Relaxed structures from a DFT study of PhSH adsorbed on amorphous SiO2 with 2.1 OSiMe3 and 2.1 OH per nm²

They can include metastable forms and reference structures, such as a clean host or a free molecule. Learned potentials proposed many of the starting structures, and made any amorphous part.

A slab (C15H42O60SSi32), relaxed in r2SCAN+rVV10 with the first 34 atoms held:
150
Lattice="12.0481 0 0 -0.1842 12.0409 0 0 0 35" pbc="T T F"
H 6.495 8.504 5
H 1.397 2.37 5.221
H 5.891 4.253 5.189
H 11.44 11.547 5.236
O 0.269 11.591 5.618
O 0.771 2.226 5.933
O 8.161 3.645 6.092
H 10.633 4.226 6.212
Si 6.606 3.958 6.436
Si 6.571 8.685 6.449
Si 0.771 0.764 6.654
O 7.192 10.182 6.744
H 2.94 4.14 6.884
Si 9.444 3.98 7.027
O 5.941 2.668 7.147
O 7.549 7.546 7.092
O 5.076 8.57 7.086
O 2.237 0.405 7.21
O 6.488 5.182 7.481
O 9.145 0.083 7.704
O 11.695 0.874 7.784
O 9.067 5.368 7.81
O 3.884 10.753 7.875
O 9.703 2.679 7.951
Si 7.654 6.183 7.968
Si 7.948 10.878 8
Si 3.326 0.06 8.346
Si 10.2 1.178 8.301
Si 4.285 9.267 8.312
O 8.806 9.659 8.647
O 2.967 8.441 8.835
O 6.863 11.426 9.101
O 5.329 9.28 9.562
O 2.308 11.819 9.685
Si 3.027 4.286 8.321
O 3.06 5.884 8.427
O 4.476 1.158 8.66
Si 5.365 2.509 8.659
O 4.387 3.736 8.997
O 1.813 3.571 9.124
O 7.346 6.415 9.541
Si 2.861 7.006 9.538
O 6.557 2.622 9.761
O 10.346 1.099 9.909
O 1.389 6.748 10.173
Si 9.177 9.495 10.222
O 10.648 10.055 10.507
O 11.761 3.25 10.555
Si 1.329 3.29 10.648
O 4.125 7.02 10.568
O 9.023 7.977 10.703
Si 7.08 11.508 10.707
O 9.062 3.188 10.757
Si 10.467 2.365 10.927
Si 4.979 8.376 10.91
Si 7.622 2.458 10.966
Si 7.706 7.069 10.974
Si 1.993 0.267 11.139
O 7.945 0.877 11.061
O 8.127 10.355 11.109
O 1.986 1.903 11.211
O 0.295 11.83 11.375
O 6.414 7.93 11.499
O 1.756 4.57 11.582
Si 1.155 6.092 11.639
O 5.812 11.373 11.706
Si 11.359 10.646 11.83
O 4.019 9.225 11.89
O 8.094 6.034 12.146
O 11.692 6.039 12.223
O 2.7 11.548 12.261
O 10.702 1.881 12.446
O 7.09 2.861 12.444
O 0.127 9.395 12.446
O 1.88 7.196 12.6
O 10.272 11.318 12.851
Si 3.335 10.223 12.967
Si 1.066 8.416 13.338
H 7.927 10.473 13.402
Si 5.867 11.382 13.359
Si 10.229 0.766 13.515
H 2.639 3.202 13.662
Si 8.384 6.441 13.711
O 8.671 1.095 13.831
Si 7.296 1.96 13.79
O 6.108 0.869 13.877
Si 11.464 6.164 13.856
O 8.318 8.036 13.925
O 2.247 9.402 13.864
O 7.099 10.481 13.899
O 4.504 10.751 13.94
O 9.893 6.017 14.125
H 7.498 8.516 14.109
O 0.044 7.623 14.33
H 1.376 2.231 14.433
H 3.233 6.021 14.541
C 2.179 2.95 14.619
H 7.194 4.734 14.604
O 0.204 4.995 14.606
O 7.308 5.699 14.664
O 11.06 0.861 14.883
H 10.678 9.712 14.93
O 7.198 2.989 15.024
H 1.473 11.605 15.034
H 2.938 2.454 15.23
Si 1.523 4.469 15.466
C 2.826 5.799 15.531
H 6.086 7.035 15.782
H 9.329 10.367 15.849
C 10.415 10.228 15.852
H 2.442 6.73 15.956
C 1.106 11.682 16.058
Si 11.301 11.839 16.107
H 3.656 5.474 16.164
S 5.707 8.203 16.334
H 9.898 2.871 16.413
H 1.763 0.517 16.51
H 7.877 0.417 16.609
H 9.29 4.513 16.597
H 1.45 10.796 16.597
Si 7.455 2.874 16.681
H 10.636 9.547 16.678
H 8.072 6.544 16.885
H 6.188 0.778 16.963
C 9.184 3.488 16.963
H 0.122 3.332 17.14
H 6.21 4.971 17.128
C 7.217 1.091 17.161
C 0.917 4.078 17.181
H 5.165 3.554 17.282
C 7.132 8.421 17.351
C 6.167 3.941 17.486
C 8.136 7.456 17.464
H 0.514 4.967 17.671
C 10.972 0.504 17.753
H 9.893 0.65 17.822
H 1.721 3.685 17.808
H 11.461 1.452 17.98
H 9.465 3.47 18.019
H 6.463 10.362 17.993
C 7.233 9.605 18.085
H 7.41 0.944 18.227
C 9.211 7.672 18.314
H 9.981 6.911 18.392
H 11.072 11.831 18.532
H 6.299 3.964 18.571
C 8.316 9.811 18.928
C 9.308 8.845 19.055
H 8.383 10.735 19.491
H 10.149 9.007 19.718

A slab (C15H42O60SSi32), relaxed in r2SCAN+rVV10 with the first 34 atoms held:
150
Lattice="12.0481 0 0 -0.1842 12.0409 0 0 0 35" pbc="T T F"
H 6.495 8.504 5
H 1.397 2.37 5.221
H 5.891 4.253 5.189
H 11.44 11.547 5.236
O 0.269 11.591 5.618
O 0.771 2.226 5.933
O 8.161 3.645 6.092
H 10.633 4.226 6.212
Si 6.606 3.958 6.436
Si 6.571 8.685 6.449
Si 0.771 0.764 6.654
O 7.192 10.182 6.744
H 2.94 4.14 6.884
Si 9.444 3.98 7.027
O 5.941 2.668 7.147
O 7.549 7.546 7.092
O 5.076 8.57 7.086
O 2.237 0.405 7.21
O 6.488 5.182 7.481
O 9.145 0.083 7.704
O 11.695 0.874 7.784
O 9.067 5.368 7.81
O 3.884 10.753 7.875
O 9.703 2.679 7.951
Si 7.654 6.183 7.968
Si 7.948 10.878 8
Si 3.326 0.06 8.346
Si 10.2 1.178 8.301
Si 4.285 9.267 8.312
O 8.806 9.659 8.647
O 2.967 8.441 8.835
O 6.863 11.426 9.101
O 5.329 9.28 9.562
O 2.308 11.819 9.685
Si 3.026 4.286 8.322
O 3.055 5.884 8.429
O 4.475 1.158 8.66
Si 5.365 2.51 8.66
O 4.387 3.737 8.996
O 1.811 3.572 9.127
O 7.343 6.417 9.54
Si 2.859 7.007 9.54
O 6.552 2.62 9.768
O 10.346 1.097 9.908
O 1.389 6.751 10.179
Si 9.176 9.495 10.222
O 10.644 10.062 10.507
O 11.759 3.247 10.557
O 4.128 7.018 10.565
Si 1.327 3.293 10.651
O 9.024 7.977 10.702
Si 7.08 11.505 10.706
O 9.06 3.186 10.752
Si 10.464 2.363 10.927
Si 4.98 8.373 10.908
Si 7.622 2.455 10.969
Si 7.708 7.067 10.973
Si 1.991 0.27 11.137
O 7.946 0.874 11.062
O 8.123 10.351 11.11
O 1.987 1.906 11.211
O 0.293 11.835 11.376
O 6.417 7.935 11.502
O 1.747 4.572 11.587
Si 1.146 6.095 11.644
O 5.809 11.373 11.704
Si 11.361 10.646 11.829
O 4.016 9.223 11.884
O 8.09 6.036 12.146
O 11.681 6.05 12.225
O 2.703 11.55 12.257
O 10.692 1.877 12.446
O 0.135 9.395 12.431
O 7.104 2.85 12.453
O 1.874 7.197 12.605
O 10.279 11.308 12.864
Si 3.328 10.22 12.956
Si 1.06 8.417 13.337
Si 5.857 11.384 13.354
Si 10.235 0.761 13.519
H 7.954 10.577 13.542
H 2.491 3.069 13.697
Si 8.363 6.428 13.721
O 8.67 1.057 13.835
Si 7.307 1.952 13.802
H 7.489 8.54 13.845
O 6.112 0.863 13.878
Si 11.45 6.176 13.86
O 8.305 8.033 13.947
O 2.242 9.407 13.861
O 7.067 10.448 13.9
O 4.502 10.735 13.936
O 9.881 6.034 14.136
O 0.026 7.643 14.328
H 3.325 5.841 14.371
H 1.249 2.194 14.603
H 7.169 4.744 14.624
O 0.202 5.013 14.604
C 2.082 2.895 14.694
O 7.278 5.708 14.66
O 11.075 0.863 14.879
O 7.219 2.973 15.034
H 10.599 9.72 15.102
H 1.424 11.373 15.145
H 2.865 2.419 15.29
C 2.894 5.762 15.372
Si 1.532 4.499 15.459
H 2.55 6.755 15.671
H 6.155 9.207 15.932
H 9.24 10.5 15.91
C 10.316 10.308 15.976
H 3.703 5.493 16.057
H 3.736 9.577 16.145
C 1.06 11.626 16.142
Si 11.269 11.896 16.161
H 8.206 8.075 16.345
H 1.774 0.48 16.473
H 9.823 3.081 16.489
H 7.9 0.435 16.619
Si 7.38 2.87 16.707
C 5.609 8.748 16.749
H 9.06 4.643 16.823
H 1.338 10.807 16.811
H 6.186 0.719 16.916
C 4.244 8.962 16.877
H 10.467 9.68 16.859
H 5.031 3.497 17.13
C 9.052 3.58 17.081
H 6.078 4.927 17.071
C 7.192 1.071 17.158
C 0.969 4.277 17.22
H 0.075 3.653 17.265
C 6.008 3.894 17.419
S 8.02 7.674 17.616
H 0.72 5.241 17.671
C 6.281 7.955 17.682
C 10.977 0.675 17.76
H 9.904 0.852 17.837
H 1.744 3.813 17.835
H 11.491 1.626 17.903
C 3.535 8.397 17.932
H 2.468 8.564 18.026
H 9.32 3.487 18.136
H 7.349 0.907 18.227
H 6.052 3.907 18.511
H 11.263 0.018 18.587
C 5.568 7.382 18.738
C 4.204 7.607 18.86
H 6.084 6.76 19.46
H 3.663 7.157 19.684

A slab (C15H42O60SSi32), relaxed in r2SCAN+rVV10 with the first 34 atoms held:
150
Lattice="12.0481 0 0 -0.1842 12.0409 0 0 0 35" pbc="T T F"
H 6.495 8.504 5
H 1.397 2.37 5.221
H 5.891 4.253 5.189
H 11.44 11.547 5.236
O 0.269 11.591 5.618
O 0.771 2.226 5.933
O 8.161 3.645 6.092
H 10.633 4.226 6.212
Si 6.606 3.958 6.436
Si 6.571 8.685 6.449
Si 0.771 0.764 6.654
O 7.192 10.182 6.744
H 2.94 4.14 6.884
Si 9.444 3.98 7.027
O 5.941 2.668 7.147
O 7.549 7.546 7.092
O 5.076 8.57 7.086
O 2.237 0.405 7.21
O 6.488 5.182 7.481
O 9.145 0.083 7.704
O 11.695 0.874 7.784
O 9.067 5.368 7.81
O 3.884 10.753 7.875
O 9.703 2.679 7.951
Si 7.654 6.183 7.968
Si 7.948 10.878 8
Si 3.326 0.06 8.346
Si 10.2 1.178 8.301
Si 4.285 9.267 8.312
O 8.806 9.659 8.647
O 2.967 8.441 8.835
O 6.863 11.426 9.101
O 5.329 9.28 9.562
O 2.308 11.819 9.685
Si 3.025 4.285 8.322
O 3.052 5.883 8.429
O 4.475 1.158 8.66
Si 5.365 2.51 8.659
O 4.387 3.737 8.997
O 1.812 3.568 9.126
O 7.343 6.414 9.541
Si 2.86 7.007 9.54
O 6.558 2.622 9.761
O 10.347 1.098 9.909
O 1.392 6.754 10.183
Si 9.176 9.492 10.222
O 10.646 10.053 10.51
O 11.761 3.247 10.562
O 4.128 7.018 10.565
Si 1.329 3.29 10.651
O 9.022 7.973 10.7
Si 7.08 11.504 10.707
O 9.063 3.184 10.76
Si 10.468 2.36 10.932
Si 4.979 8.374 10.908
Si 7.623 2.454 10.965
Si 7.704 7.067 10.973
Si 1.988 0.268 11.137
O 7.947 0.874 11.058
O 8.126 10.351 11.109
O 1.987 1.903 11.214
O 0.29 11.833 11.37
O 6.414 7.932 11.501
O 1.758 4.569 11.584
Si 1.158 6.091 11.646
O 5.814 11.372 11.71
Si 11.361 10.643 11.829
O 4.015 9.223 11.884
O 8.086 6.031 12.146
O 11.694 6.042 12.227
O 2.695 11.547 12.258
O 7.09 2.852 12.443
O 0.144 9.396 12.433
O 10.701 1.873 12.451
O 1.885 7.19 12.613
O 10.278 11.308 12.86
Si 3.331 10.222 12.958
Si 1.067 8.416 13.337
Si 5.863 11.38 13.363
Si 10.229 0.758 13.521
H 7.944 10.535 13.49
H 2.637 3.225 13.719
Si 8.386 6.448 13.706
O 8.666 1.073 13.826
Si 7.298 1.957 13.792
O 6.11 0.864 13.881
Si 11.463 6.173 13.86
O 8.337 8.046 13.911
O 2.252 9.399 13.866
O 7.078 10.452 13.907
O 4.499 10.744 13.935
H 7.525 8.562 13.997
O 9.893 6.021 14.123
O 0.035 7.639 14.328
H 1.398 2.246 14.515
H 7.196 4.757 14.619
O 0.21 5.011 14.612
H 3.223 6.077 14.615
C 2.19 2.981 14.684
O 7.317 5.722 14.678
O 11.051 0.849 14.894
O 7.208 2.992 15.016
H 10.556 9.694 15.026
H 1.398 11.393 15.103
H 2.963 2.507 15.296
Si 1.511 4.502 15.511
C 2.793 5.852 15.594
H 5.989 7.284 15.943
H 4.044 8.795 15.873
C 10.288 10.257 15.921
H 9.209 10.442 15.876
H 2.37 6.774 16.002
C 1.035 11.597 16.111
Si 11.239 11.838 16.145
H 3.613 5.554 16.254
H 9.871 2.853 16.435
H 1.732 0.45 16.473
H 7.851 0.423 16.61
H 9.286 4.505 16.587
H 8.051 6.513 16.633
C 4.81 8.947 16.623
Si 7.433 2.882 16.681
C 5.908 8.096 16.656
H 1.333 10.756 16.742
H 10.451 9.593 16.775
H 6.163 0.783 16.951
C 9.162 3.49 16.971
H 6.165 4.974 17.077
C 7.189 1.101 17.156
H 0.052 3.406 17.161
H 5.133 3.545 17.242
C 0.871 4.124 17.215
C 6.126 3.95 17.453
C 4.691 9.987 17.536
H 3.835 10.65 17.499
C 6.907 8.289 17.613
H 0.488 5.025 17.701
S 8.318 7.239 17.733
C 10.945 0.553 17.777
H 9.871 0.715 17.864
H 1.652 3.705 17.853
H 11.452 1.499 17.972
H 9.438 3.49 18.028
H 7.371 0.947 18.222
H 6.247 3.996 18.538
C 6.789 9.332 18.533
C 5.683 10.17 18.494
H 11.053 11.898 18.569
H 5.6 10.973 19.216
H 7.561 9.483 19.28

A slab (C9H36O60Si32), relaxed in r2SCAN+rVV10 with the first 34 atoms held:
137
Lattice="12.0481 0 0 -0.1842 12.0409 0 0 0 31" pbc="T T F"
H 6.495 8.504 5
H 1.397 2.37 5.221
H 5.891 4.253 5.189
H 11.44 11.547 5.236
O 0.269 11.591 5.618
O 0.771 2.226 5.933
O 8.161 3.645 6.092
H 10.633 4.226 6.212
Si 6.606 3.958 6.436
Si 6.571 8.685 6.449
Si 0.771 0.764 6.654
O 7.192 10.182 6.744
H 2.94 4.14 6.884
Si 9.444 3.98 7.027
O 5.941 2.668 7.147
O 7.549 7.546 7.092
O 5.076 8.57 7.086
O 2.237 0.405 7.21
O 6.488 5.182 7.481
O 9.145 0.083 7.704
O 11.695 0.874 7.784
O 9.067 5.368 7.81
O 3.884 10.753 7.875
O 9.703 2.679 7.951
Si 7.654 6.183 7.968
Si 7.948 10.878 8
Si 3.326 0.06 8.346
Si 10.2 1.178 8.301
Si 4.285 9.267 8.312
O 8.806 9.659 8.647
O 2.967 8.441 8.835
O 6.863 11.426 9.101
O 5.329 9.28 9.562
O 2.308 11.819 9.685
Si 3.026 4.285 8.322
O 3.054 5.883 8.43
O 4.474 1.158 8.66
Si 5.366 2.508 8.658
O 4.385 3.734 8.998
O 1.808 3.572 9.123
O 7.349 6.413 9.546
Si 2.862 7.007 9.539
O 6.561 2.621 9.754
O 10.342 1.095 9.909
O 1.391 6.755 10.181
Si 9.186 9.495 10.216
O 10.659 10.054 10.496
O 11.754 3.25 10.555
Si 1.323 3.29 10.645
O 4.129 7.018 10.566
O 9.035 7.974 10.697
Si 7.083 11.489 10.717
O 9.058 3.177 10.773
Si 10.466 2.356 10.932
Si 4.975 8.38 10.908
Si 7.614 2.449 10.967
Si 7.706 7.086 10.971
Si 1.995 0.271 11.137
O 7.93 0.869 11.072
O 8.136 10.344 11.098
O 1.983 1.906 11.209
O 0.302 11.826 11.37
O 6.415 7.947 11.497
O 1.749 4.569 11.582
Si 1.154 6.091 11.641
O 5.824 11.328 11.726
Si 11.36 10.647 11.822
O 3.999 9.222 11.879
O 11.69 6.041 12.232
O 8.085 6.08 12.175
O 2.706 11.561 12.26
O 10.72 1.864 12.445
O 7.061 2.865 12.434
O 0.119 9.386 12.44
O 1.879 7.189 12.611
O 10.285 11.312 12.854
Si 3.336 10.23 12.957
Si 1.069 8.421 13.331
Si 5.889 11.363 13.384
Si 10.212 0.755 13.509
H 2.651 3.22 13.658
Si 8.392 6.465 13.732
H 7.351 9.661 13.739
O 8.68 1.159 13.838
Si 7.28 1.975 13.786
O 6.12 0.857 13.88
Si 11.477 6.168 13.864
O 8.284 8.095 13.894
O 2.241 9.415 13.855
O 4.504 10.734 13.937
O 7.166 10.588 13.969
O 9.905 6.061 14.16
O 0.045 7.636 14.335
H 1.392 2.229 14.408
H 8.966 8.502 14.441
C 2.188 2.951 14.609
H 7.173 4.816 14.644
O 0.209 4.997 14.613
H 3.212 6.047 14.615
O 7.324 5.774 14.71
O 11.042 0.835 14.887
O 7.152 3.013 15.012
H 10.73 9.686 14.969
H 1.425 11.412 15.145
H 2.95 2.451 15.215
Si 1.516 4.449 15.479
C 2.796 5.796 15.593
H 9.268 10.413 15.671
C 10.333 10.216 15.836
H 2.38 6.709 16.026
C 1.034 11.635 16.138
Si 11.236 11.829 16.125
H 3.626 5.479 16.229
H 9.827 2.895 16.388
H 1.692 0.517 16.48
H 7.766 0.418 16.553
Si 7.385 2.874 16.668
H 9.206 4.519 16.682
H 10.431 9.561 16.705
H 1.351 10.829 16.804
H 6.085 0.793 16.917
C 9.114 3.472 16.982
C 7.118 1.088 17.123
H 0.072 3.271 17.082
H 6.204 4.992 17.11
H 5.103 3.612 17.237
C 0.877 4.003 17.169
C 6.111 3.964 17.466
H 0.475 4.876 17.688
C 10.863 0.489 17.756
H 9.784 0.638 17.799
H 1.664 3.573 17.794
H 11.347 1.439 17.986
H 9.404 3.389 18.031
H 7.307 0.916 18.185
H 10.948 11.825 18.548
H 6.223 3.97 18.553
